Relaxed structures: Fm-3m Ir(111) on Fm-3m ScN(100)

5 cells of Ir(111) on 3 of ScN(100), with [1-21] along [001]; the film is strained by −0.3% and −4.1% in the plane and +1.2% along its normal. The learned potential PET-MAD placed the film on the substrate, for up to three pairs of terminations. DFT then relaxed up to 6 Å on each side of the interface, with the rest of the substrate held and the rest of the film rigid, and the same atoms of each slab alone.

The interface (Ir30N30Sc30), relaxed in r2SCAN+rVV10:
90
Lattice="3.1844 3.1844 0 -6.3688 3.1844 0 0 0 48" pbc="T T F"
Sc -1.592 1.591 7.217
N -3.184 3.183 7.189
N 0 3.183 7.189
Sc -4.777 4.775 7.217
Sc -1.592 4.775 7.217
N -3.184 6.367 7.189
N -1.594 1.591 9.374
N 1.591 1.591 9.374
Sc -6.366 3.185 9.39
Sc -3.182 3.185 9.39
Sc 0.003 3.185 9.39
N -1.594 4.775 9.374
N 0 0 11.609
Sc -1.592 1.592 11.609
Sc 1.592 1.592 11.609
N -3.184 3.184 11.609
N 0 3.184 11.609
Sc -1.592 4.777 11.609
Sc 0 0 13.861
N -1.592 1.592 13.861
N 1.592 1.592 13.861
Sc -3.184 3.184 13.861
Sc 0 3.184 13.861
N -1.592 4.777 13.861
N 0 0 16.112
Sc -1.592 1.592 16.112
Sc 1.592 1.592 16.112
N -3.184 3.184 16.112
N 0 3.184 16.112
Sc -1.592 4.777 16.112
Sc 0 0 18.364
N -1.592 1.592 18.364
N 1.592 1.592 18.364
Sc -3.184 3.184 18.364
Sc 0 3.184 18.364
N -1.592 4.777 18.364
N 0 0 20.616
Sc -1.592 1.592 20.616
Sc 1.592 1.592 20.616
N -3.184 3.184 20.616
N 0 3.184 20.616
Sc -1.592 4.777 20.616
Sc -3.184 3.185 22.849
Sc -0.002 0.003 22.851
N -1.59 1.592 22.854
N 1.591 1.595 22.854
Sc 0.002 3.183 22.851
N -1.592 4.777 22.851
N -3.184 3.186 25.048
N -0.006 0.008 25.097
Sc -1.588 1.59 25.094
Sc 1.589 1.597 25.094
N 0.007 3.179 25.097
Sc -1.592 4.778 25.069
Sc -3.186 3.185 27.226
N -1.637 1.642 27.315
Sc -0.024 3.213 27.327
N -4.729 4.734 27.315
N -1.596 4.775 27.269
Sc -3.158 6.346 27.327
Ir -2.132 2.154 29.469
Ir -4.213 4.236 29.475
Ir -1.586 4.783 29.46
Ir -0.314 0.327 29.915
Ir 0.321 2.863 29.917
Ir -3.705 2.661 31.723
Ir -3.059 5.172 31.944
Ir 0.756 1.369 32.044
Ir -1.192 3.306 31.952
Ir 1.371 3.938 32.038
Ir -0.734 1.824 34.211
Ir 1.826 2.447 34.21
Ir -5.176 3.081 34.187
Ir -2.641 3.725 34.18
Ir -0.104 4.379 34.184
Ir -0.296 0.339 36.435
Ir -2.207 2.25 36.435
Ir 0.34 2.887 36.435
Ir -4.118 4.16 36.435
Ir -1.57 4.797 36.435
Ir 0.782 1.412 38.656
Ir -3.676 2.686 38.656
Ir -1.129 3.323 38.656
Ir 1.419 3.96 38.656
Ir -3.039 5.234 38.656
Ir -0.69 1.849 40.852
Ir 1.858 2.486 40.852
Ir -5.148 3.123 40.852
Ir -2.601 3.76 40.852
Ir -0.053 4.397 40.852

The strained slab of Fm-3m Ir(111) alone (Ir30), relaxed in r2SCAN+rVV10:
30
Lattice="3.1844 3.1844 0 -6.3688 3.1844 0 0 0 25.6" pbc="T T F"
Ir -0.332 0.309 7.255
Ir -2.243 2.22 7.254
Ir 0.305 2.857 7.255
Ir -4.153 4.13 7.254
Ir -1.606 4.767 7.254
Ir 0.742 1.388 9.454
Ir -3.716 2.662 9.454
Ir -1.169 3.299 9.454
Ir 1.379 3.936 9.454
Ir -3.079 5.209 9.454
Ir -0.728 1.828 11.683
Ir 1.82 2.465 11.683
Ir -5.186 3.101 11.683
Ir -2.638 3.738 11.683
Ir -0.091 4.375 11.683
Ir -0.3 0.347 13.926
Ir -2.211 2.258 13.926
Ir 0.337 2.895 13.926
Ir -4.121 4.169 13.926
Ir -1.574 4.806 13.926
Ir 0.778 1.421 16.147
Ir -3.68 2.694 16.147
Ir -1.132 3.331 16.147
Ir 1.415 3.968 16.147
Ir -3.043 5.242 16.147
Ir -0.694 1.858 18.343
Ir 1.854 2.494 18.343
Ir -5.152 3.131 18.343
Ir -2.604 3.768 18.343
Ir -0.057 4.405 18.343
